Relaxed surfaces of CdSnIn6P8 (F-43m)

Miller indices refer to the conventional cell with roughly a = 11.8 Å. A slab's termination, or an adsorbate's site, needn't be the most stable one. Unless it was free, the lattice is the bulk crystal's, which may come from another functional.

A (110) slab (3 Cd, 18 In, 24 P and 3 Sn atoms), relaxed in r2SCAN+rVV10:
48
Lattice="8.3235 0 0 0 11.7712 0 0 0 26.9238" pbc="T T F"
P 0 10.528 6.928
P 4.162 10.495 7.152
In 2.009 9.305 7.682
In 6.314 9.305 7.682
P 2.095 1.532 9.112
P 6.228 1.532 9.112
In 0 0.039 9.234
P 2.111 7.271 9.181
P 6.212 7.271 9.181
Sn 4.162 0.089 9.304
Cd 4.162 5.951 9.67
In 0 6.117 9.728
In 2.042 8.769 11.35
In 6.282 8.769 11.35
P 0 10.227 11.296
In 2.131 2.684 11.357
In 6.193 2.684 11.357
P 0 4.246 11.416
P 4.162 4.211 11.387
P 4.162 10.218 11.359
P 2.034 1.311 13.462
P 6.289 1.311 13.462
In 4.162 5.623 13.462
Sn 0 5.754 13.462
P 2.094 7.231 13.462
P 6.229 7.231 13.462
Cd 0 11.565 13.462
In 4.162 11.729 13.462
P 0 4.246 15.508
P 4.162 4.211 15.537
In 2.131 2.684 15.567
In 6.193 2.684 15.567
In 2.042 8.769 15.574
In 6.282 8.769 15.574
P 0 10.227 15.628
P 4.162 10.218 15.564
In 0 6.117 17.196
Cd 4.162 5.951 17.253
Sn 4.162 0.089 17.62
In 0 0.039 17.69
P 2.111 7.271 17.743
P 6.212 7.271 17.743
P 2.095 1.532 17.812
P 6.228 1.532 17.812
In 2.009 9.305 19.242
In 6.314 9.305 19.242
P 4.162 10.495 19.772
P 0 10.528 19.996

A (310) slab (6 Cd, 36 In, 48 P and 6 Sn atoms), relaxed in r2SCAN+rVV10:
96
Lattice="11.7712 0 0 0 18.6118 0 0 0 25.5733" pbc="T T F"
P 11.01 13.884 7.339
P 11.182 4.505 7.402
In 1.599 18.15 7.403
P 0.909 6.058 7.738
In 8.355 8.751 7.825
P 7.341 6.459 8.025
P 0.823 15.326 8.005
P 7.979 16.427 8.275
Sn 11.485 2.222 8.488
In 11.444 11.724 8.512
In 6.379 10.6 8.553
P 9.594 17.913 8.731
Cd 5.842 1.586 8.826
P 4.211 18.406 8.778
In 9.109 4.891 9.042
P 4.333 9.225 9.046
P 10.507 9.446 8.973
In 8.99 14.222 9.048
In 2.556 5.051 9.289
In 2.525 14.223 9.438
Cd 0.141 7.423 9.836
In 5.961 16.777 9.835
P 7.6 2.886 9.886
Sn 5.957 7.459 9.93
P 1.65 2.816 10.037
P 7.518 12.316 9.981
In 11.486 16.685 10.017
P 1.564 11.999 10.187
In 8.942 0.82 10.738
In 2.994 0.763 10.81
P 4.5 14.878 10.764
P 4.5 5.59 10.86
In 8.974 10.365 10.897
P 10.441 5.691 11.027
In 3.157 10.115 11.145
P 10.272 14.784 11.206
P 1.363 17.657 11.709
In 6.119 3.76 11.788
P 1.503 8.317 11.813
P 7.453 8.44 11.814
P 7.389 17.661 11.842
In 0.025 3.718 11.868
Cd 5.942 13.049 11.864
Sn 0.053 12.977 12.002
In 2.907 15.84 12.548
P 10.387 1.767 12.634
P 4.485 1.895 12.638
In 2.997 6.527 12.795
In 8.883 6.501 12.778
P 10.371 11.133 12.936
P 4.501 11.261 12.939
In 8.792 15.8 13.025
Sn 5.938 0.051 13.571
In 5.911 9.31 13.706
P 1.503 13.979 13.731
Cd 0.057 18.591 13.709
P 1.567 4.588 13.76
P 7.389 4.711 13.761
In 0.234 9.268 13.785
P 7.248 13.983 13.864
In 9.043 2.913 14.429
P 4.386 16.856 14.367
P 4.555 7.337 14.546
In 3.088 2.663 14.677
P 10.386 7.438 14.713
In 3.057 12.209 14.835
In 8.88 12.265 14.763
P 10.386 16.762 14.81
P 7.449 1.029 15.387
P 7.536 10.213 15.536
P 1.632 0.712 15.592
Sn 0.072 5.57 15.643
In 5.601 14.955 15.556
Cd 6.027 5.606 15.737
P 1.715 10.142 15.687
In 0.075 14.863 15.738
In 8.411 17.418 16.135
In 8.441 7.977 16.284
P 10.219 3.804 16.527
In 3.223 8.138 16.532
In 3.105 17.418 16.525
P 4.621 3.582 16.6
Cd 11.728 11.442 16.748
P 10.097 13.235 16.796
P 3.709 13.727 16.843
In 0.493 2.428 17.02
In 5.558 1.304 17.061
Sn 5.6 10.806 17.085
P 2.093 15.213 17.299
P 1.455 6.569 17.549
P 6.708 16.314 17.569
In 2.47 4.277 17.749
P 6.794 6.97 17.835
P 5.296 8.523 18.171
In 7.485 13.491 18.17
P 5.124 17.757 18.234

A (110) slab (3 Cd, 18 In, 24 P and 3 Sn atoms), relaxed in r2SCAN+rVV10 with the first 16 atoms held:
48
Lattice="8.3235 0 0 0 11.7712 0 0 0 24.8517" pbc="T T F"
In 2.148 2.943 11.352
In 6.175 2.943 11.352
P 0 4.409 11.426
P 4.162 4.435 11.448
P 0 10.32 11.39
P 4.162 10.295 11.412
In 2.014 8.828 11.486
In 6.31 8.828 11.486
Sn 4.162 0 13.5
P 2.074 1.477 13.5
P 6.25 1.477 13.5
Cd 4.162 5.886 13.5
In 0 5.981 13.5
P 2.11 7.336 13.5
P 6.213 7.336 13.5
In 0 11.676 13.5
P 0 10.381 6.854
P 4.162 4.633 6.988
P 4.162 10.395 7.132
P 0 4.631 7.169
In 2.018 9.206 7.649
In 6.306 9.206 7.649
In 2.141 3.335 7.726
In 6.183 3.335 7.726
Cd 0 11.642 9.14
In 4.162 0.048 9.26
P 2.035 1.422 9.315
P 6.289 1.422 9.315
In 4.162 5.784 9.288
Sn 0 5.884 9.342
P 2.086 7.331 9.379
P 6.237 7.331 9.379
P 0 4.315 15.511
P 4.162 4.296 15.479
In 2.021 8.863 15.522
In 6.302 8.863 15.522
P 4.162 10.334 15.619
P 0 10.351 15.654
In 2.125 2.829 15.778
In 6.199 2.829 15.778
In 4.162 6.148 17.092
Sn 0 6.221 17.111
Cd 0 0.417 17.381
In 4.162 0.51 17.374
P 2.06 7.452 17.755
P 6.263 7.452 17.755
P 2.073 1.669 18.003
P 6.25 1.669 18.003

A (211) slab (5 Cd, 30 In, 40 P and 5 Sn atoms), relaxed in r2SCAN+rVV10 with the first 32 atoms held:
80
Lattice="8.3235 0 0 0 20.3882 0 0 0 25.3091" pbc="T T F"
In 2.148 10.139 10.833
In 6.175 10.139 10.833
In 2.014 0.055 10.911
In 6.31 0.055 10.911
P 2.052 7.634 10.889
P 6.272 7.634 10.889
P 2.088 17.843 10.868
P 6.235 17.843 10.868
In 4.162 6.851 11.996
P 4.162 14.43 12.039
P 0 4.283 12.073
P 4.162 4.251 12.082
Cd 0 6.796 12.073
P 0 14.433 12.073
Sn 0 16.99 12.073
In 4.162 16.935 12.151
In 2.014 3.343 13.236
In 6.31 3.343 13.236
P 2.11 0.838 13.292
P 6.213 0.838 13.292
P 2.074 11.047 13.27
P 6.25 11.047 13.27
In 2.148 13.647 13.314
In 6.175 13.647 13.314
In 0 0.055 14.398
P 0 7.634 14.442
Cd 4.162 0 14.476
P 4.162 7.637 14.476
Sn 4.162 10.194 14.476
P 0 17.843 14.485
P 4.162 17.876 14.476
In 0 10.139 14.554
P 0 17.657 6.867
P 4.162 7.402 6.97
P 4.162 17.564 7.068
P 0 7.684 7.194
Sn 0 10.187 7.318
Cd 0 19.761 7.94
In 4.162 9.475 8.086
In 4.162 19.684 8.062
P 2.05 14.292 8.196
P 6.273 14.292 8.196
P 2.094 4.206 8.262
P 6.229 4.206 8.262
In 1.939 16.776 8.288
In 6.384 16.776 8.288
In 2.051 6.775 8.435
In 6.272 6.775 8.435
In 0 13.683 9.481
Cd 4.162 13.926 9.463
In 0 3.619 9.608
Sn 4.162 3.675 9.56
P 0 1.02 9.709
P 4.162 11.25 9.731
P 4.162 1.014 9.802
P 0 11.087 9.813
P 1.995 4.255 15.686
P 6.328 4.255 15.686
In 2.108 6.834 15.735
In 6.215 6.834 15.735
In 2.065 17.084 15.736
In 6.258 17.084 15.736
P 1.992 14.496 15.793
P 6.332 14.496 15.793
In 4.162 3.245 16.44
In 4.162 13.586 16.424
Cd 0 13.247 16.621
P 0 1.169 16.768
P 4.162 11.093 16.906
P 4.162 0.796 17.098
P 0 10.788 17.126
Sn 0 3.718 17.356
In 1.911 20.129 17.539
In 6.412 20.129 17.539
In 2.19 9.636 17.627
In 6.133 9.636 17.627
P 1.118 17.827 18.101
P 7.206 17.827 18.101
P 3.054 7.376 18.202
P 5.27 7.376 18.202

A (531) slab (6 Cd, 36 In, 48 P and 6 Sn atoms), relaxed in r2SCAN+rVV10 with the first 32 atoms held:
96
Lattice="14.4167 0 0 -2.4028 14.215 0 0 0 25.6308" pbc="T T F"
In -0.078 3.682 11.169
Cd 7.208 3.655 11.218
In 5.968 10.677 11.234
In -1.24 10.796 11.298
P 12.014 13.014 11.435
P 6.024 5.858 11.463
P 13.232 5.909 11.491
P 4.814 12.998 11.464
In 10.851 5.45 12.132
In 3.643 5.568 12.196
Sn 2.403 12.59 12.213
In 9.689 12.564 12.261
P 3.6 0.617 12.462
P 10.808 0.604 12.455
P 2.369 7.711 12.472
P 9.611 7.712 12.469
In 1.163 0.118 13.223
Cd 0 7.311 13.207
In 7.131 7.337 13.159
In 8.371 0.236 13.288
P 7.208 2.454 13.425
P 0.008 2.438 13.453
P -1.184 9.513 13.453
P 6.024 9.564 13.481
In 3.643 9.105 14.122
Sn 12.014 2.031 14.202
In 10.851 9.224 14.186
In 4.883 2.004 14.25
P 3.6 4.26 14.445
P 10.808 4.272 14.452
P 2.403 11.368 14.459
P 9.577 11.366 14.461
P 3.655 13.032 7.091
P 10.762 12.992 7.076
P 12.159 5.925 7.174
P 4.451 5.762 7.299
In 13.722 4.067 7.826
Cd 4.373 10.896 7.881
In 11.442 10.945 8.011
P 2.429 0.636 8.115
In 5.269 3.638 8.06
P 9.633 0.582 8.269
Sn 2.039 5.315 8.288
P 8.43 7.585 8.271
P 1.216 7.714 8.307
In 10.079 5.619 8.528
In 8.691 12.828 8.506
In 1.553 12.943 8.458
In 4.924 14.104 9.067
Cd -2.203 14.175 9.122
In 6.035 6.953 9.169
In -1.066 7.06 9.19
P 13.284 2.166 9.401
P 4.841 9.192 9.502
P 11.924 9.217 9.637
P 5.977 2.022 9.671
In 10.835 1.868 10.132
In 3.408 1.723 10.156
In 2.395 8.842 10.234
Sn 9.424 8.825 10.225
P 9.593 4.054 10.407
P 1.213 11.207 10.393
P 8.4 11.166 10.441
P 2.392 4.075 10.538
In 8.434 3.79 15.284
In 0 10.943 15.261
Cd 7.197 10.999 15.28
In 1.171 3.904 15.392
P 7.181 6.077 15.39
P -0.107 6.109 15.535
P -1.254 13.153 15.504
P 5.901 13.217 15.571
Sn 4.767 5.707 16.219
P 12.064 0.65 16.35
In 10.817 12.518 16.275
In 11.924 5.614 16.353
P 10.781 7.915 16.438
P 3.765 7.984 16.438
In 3.517 12.659 16.396
P 4.626 0.734 16.474
In 1.226 7.921 16.686
In 8.268 7.952 16.737
In 9.56 0.815 16.759
Cd 2.049 0.822 16.871
In 13.07 2.605 17.656
In 5.18 2.735 17.733
P 9.123 3.089 17.723
P 0.741 10.219 17.66
P 7.682 10.162 17.723
P 1.115 2.944 17.768
Sn 11.717 9.798 17.966
P 9.566 11.124 18.249
P 2.639 11.16 18.25
P 11.074 4.041 18.27
P 5.052 4.928 18.56
In 4.777 9.454 18.568

A (311) slab (6 Cd, 36 In, 48 P and 6 Sn atoms), relaxed in r2SCAN+rVV10 with the first 40 atoms held:
96
Lattice="14.4167 0 0 4.8056 15.9382 0 0 0 25.0274" pbc="T T F"
In 8.449 1.799 10.739
In 10.851 9.769 10.739
Cd 9.611 5.796 10.825
Cd 12.014 13.765 10.825
In 1.24 1.729 10.854
In 2.481 5.843 10.854
In 3.643 9.698 10.854
In 4.883 13.812 10.854
P 6.011 2.534 11.277
P 13.219 2.542 11.264
P 7.242 6.51 11.263
P 14.417 6.513 11.264
P 8.414 10.503 11.277
P 15.622 10.511 11.264
P 9.645 14.479 11.263
P 16.819 14.482 11.264
In 4.728 0.678 12.571
Sn 12.014 0.724 12.6
In 5.968 4.791 12.571
In 7.131 8.647 12.571
Sn 14.417 8.694 12.6
In 8.371 12.76 12.571
In 13.176 4.721 12.686
In 15.579 12.69 12.686
P 9.603 1.451 13.045
P 10.796 5.439 13.012
P 12.005 9.421 13.045
P 13.198 13.408 13.012
P 2.403 1.48 13.062
P 3.587 5.408 13.062
P 4.806 9.449 13.062
P 5.99 13.377 13.062
In 3.643 7.595 14.288
In 6.046 15.564 14.288
Cd 2.403 3.622 14.374
In 9.689 3.669 14.403
In 10.851 7.525 14.403
Cd 4.806 11.591 14.374
In 12.092 11.638 14.403
In 13.254 15.494 14.403
P 11.827 0.86 7.301
P 14.135 8.72 7.335
P 4.524 0.84 7.519
P 5.745 4.751 7.525
P 7.096 8.746 7.526
P 8.274 12.695 7.495
P 15.378 12.727 7.536
In 10.408 11.33 7.604
In 9.62 8.636 7.667
Cd 14.054 0.182 7.856
Cd 16.34 7.995 7.891
In 17.614 12.103 7.979
In 6.722 0.185 8.082
In 7.937 4.091 8.139
P 14.177 4.473 8.134
In 12.285 2.883 8.845
In 15.762 14.984 8.847
In 13.342 6.822 8.905
In 14.349 10.686 8.928
Sn 7.335 10.836 8.946
In 6.131 6.888 9.015
In 8.521 14.748 9.001
Sn 4.463 3.008 9.126
P 1.645 3.861 9.264
P 9.834 3.574 9.503
P 10.913 7.488 9.463
P 3.71 7.586 9.454
P 12.068 11.645 9.47
P 6.127 15.519 9.465
P 13.349 15.516 9.525
P 4.94 11.553 9.584
P 6.091 0.327 14.673
P 8.463 8.264 14.722
P 14.505 4.359 14.842
P 9.544 12.335 14.826
P 13.138 0.404 14.914
P 7.147 4.435 14.855
P 15.498 8.365 14.908
P 16.803 12.355 14.933
In 5.518 2.634 15.611
In 7.831 10.543 15.645
In 12.756 2.841 15.756
In 13.817 6.576 15.754
In 15.09 10.753 15.835
In 16.231 14.621 15.836
Sn 9.751 14.579 16.173
P 2.737 0.045 16.547
Sn 7.289 6.687 16.476
P 5.017 8.109 16.456
P 3.281 2.178 16.621
P 5.545 10.243 16.621
P 10.902 4.233 16.718
P 11.518 6.371 16.732
P 12.84 11.134 16.82
P 14.172 15.565 16.829
In 12.501 13.654 17.076

A (331) slab (4 Cd, 24 In, 32 P and 4 Sn atoms), relaxed in r2SCAN+rVV10 with the first 30 atoms held:
64
Lattice="8.3235 0 0 4.1617 18.1406 0 0 0 24.2244" pbc="T T F"
P 2.11 6.186 9.929
P 6.213 6.186 9.929
P 8.323 15.27 9.918
In 8.323 4.867 10.239
Cd 4.162 4.774 10.261
In 6.175 13.86 10.327
In 10.472 13.86 10.327
P 2.074 0.482 11.273
P 6.25 0.482 11.273
P 4.162 9.544 11.282
P 8.323 9.575 11.298
In 2.014 8.1 11.546
In 6.31 8.1 11.546
In 4.162 17.093 11.633
Sn 8.323 17.186 11.612
P 4.162 3.833 12.591
P 8.323 3.812 12.618
P 6.272 12.869 12.629
P 10.375 12.869 12.629
In 4.162 11.55 12.94
In 2.148 2.402 13.027
In 6.175 2.402 13.027
Cd 8.323 11.457 12.962
P 2.088 7.166 13.973
P 6.235 7.166 13.973
P 8.323 16.228 13.983
P 4.162 16.258 13.998
In 6.175 14.783 14.247
In 10.472 14.783 14.247
Sn 8.323 5.729 14.312
P 6.232 17.803 6.902
P 10.415 17.803 6.902
P 8.323 8.868 7.024
P 4.162 8.887 7.174
Cd 4.162 16.678 7.813
In 8.323 16.844 7.856
In 2.027 7.812 7.992
In 6.296 7.812 7.992
P 8.323 3.013 8.511
P 6.224 12.115 8.476
P 10.423 12.115 8.476
In 1.962 1.44 8.69
In 6.361 1.44 8.69
Sn 4.162 10.733 8.925
In 8.323 10.688 8.902
P 4.162 2.641 8.992
P 4.162 15.315 9.91
In 4.162 5.661 14.368
In 6.257 9.337 15.238
In 10.39 9.337 15.238
Cd 8.323 0.149 15.329
In 4.162 0.223 15.257
P 4.162 10.676 15.411
P 2.069 1.523 15.523
P 6.254 1.523 15.523
P 8.323 10.621 15.628
In 2.15 3.792 16.566
In 6.174 3.792 16.566
In 8.323 13.031 16.597
P 6.141 14.197 16.743
P 10.506 14.197 16.743
P 8.323 5.124 16.781
P 4.162 5.213 16.937
Sn 4.162 12.6 17.358

A (331) slab (4 Cd, 24 In, 32 P and 4 Sn atoms), relaxed in r2SCAN+rVV10 with the first 30 atoms held:
64
Lattice="8.3235 0 0 4.1617 18.1406 0 0 0 24.2244" pbc="T T F"
P 2.11 6.186 9.929
P 6.213 6.186 9.929
P 8.323 15.27 9.918
In 8.323 4.867 10.239
Cd 4.162 4.774 10.261
In 6.175 13.86 10.327
In 10.472 13.86 10.327
P 2.074 0.482 11.273
P 6.25 0.482 11.273
P 4.162 9.544 11.282
P 8.323 9.575 11.298
In 2.014 8.1 11.546
In 6.31 8.1 11.546
In 4.162 17.093 11.633
Sn 8.323 17.186 11.612
P 4.162 3.833 12.591
P 8.323 3.812 12.618
P 6.272 12.869 12.629
P 10.375 12.869 12.629
In 4.162 11.55 12.94
In 2.148 2.402 13.027
In 6.175 2.402 13.027
Cd 8.323 11.457 12.962
P 2.088 7.166 13.973
P 6.235 7.166 13.973
P 8.323 16.228 13.983
P 4.162 16.258 13.998
In 6.175 14.783 14.247
In 10.472 14.783 14.247
Sn 8.323 5.729 14.312
P 6.228 17.793 6.933
P 10.419 17.793 6.933
P 8.323 8.862 7.019
P 4.162 8.884 7.173
Cd 4.162 16.686 7.824
In 8.323 16.855 7.859
In 2.026 7.807 7.99
In 6.297 7.807 7.99
P 8.323 3.007 8.523
P 6.226 12.11 8.481
P 10.42 12.11 8.481
In 1.979 1.459 8.702
In 6.344 1.459 8.702
P 4.162 2.703 8.894
Sn 4.162 10.729 8.925
In 8.323 10.678 8.898
P 4.162 15.31 9.916
In 4.162 5.662 14.366
In 6.257 9.336 15.237
In 10.39 9.336 15.237
In 4.162 0.223 15.258
Cd 8.323 0.15 15.329
P 4.162 10.678 15.412
P 2.069 1.523 15.526
P 6.254 1.523 15.526
P 8.323 10.619 15.626
In 2.148 3.792 16.566
In 6.175 3.792 16.566
In 8.323 13.025 16.596
P 6.141 14.191 16.743
P 10.506 14.191 16.743
P 8.323 5.125 16.782
P 4.162 5.212 16.935
Sn 4.162 12.599 17.351

A (311) slab (3 Cd, 18 In, 24 P and 3 Sn atoms), relaxed in r2SCAN+rVV10 with the first 20 atoms held:
48
Lattice="8.3235 0 0 -4.1617 13.8029 0 0 0 24.9413" pbc="T T F"
Cd 0 7.529 10.739
In 4.162 7.569 10.653
In 2.014 0.688 10.768
In 6.31 0.688 10.768
P 4.162 5.024 11.191
P 0 5.055 11.177
P -2.074 11.923 11.178
P 2.074 11.923 11.178
In 2.014 4.331 12.485
In 6.31 4.331 12.485
Sn 4.162 11.293 12.514
In 0 11.253 12.6
P 0 8.766 12.926
P 2.11 1.873 12.976
P 6.213 1.873 12.976
P 4.162 8.775 12.959
In 0 1.295 14.202
Cd 4.162 1.255 14.288
In -2.014 8.217 14.317
In 2.014 8.217 14.317
P 4.164 11.053 7.241
P 6.185 4.132 7.437
P 2.135 4.128 7.452
Cd 4.142 13.404 7.717
P 0.004 12.317 8.025
In 2.081 6.423 8.05
In 6.234 6.423 8.051
In 2.079 10.947 8.738
In -2.074 10.951 8.74
In -0.008 3.822 8.926
Sn 4.168 3.393 9.037
P 4.167 0.488 9.183
P -0.005 1.348 9.385
P -2.053 8.392 9.42
P 2.051 8.392 9.422
P 2.07 5.732 14.596
P 6.275 5.571 14.752
P 4.178 12.487 14.829
P 0.03 12.533 14.864
In 4.079 4.482 15.552
In 2.048 11.344 15.748
In -1.999 11.364 15.757
Sn 0.146 5.144 16.143
P 0.828 2.605 16.461
P 3.022 2.476 16.583
P -2.286 9.091 16.739
P 2.35 9.089 16.74
In 0.035 8.098 16.987
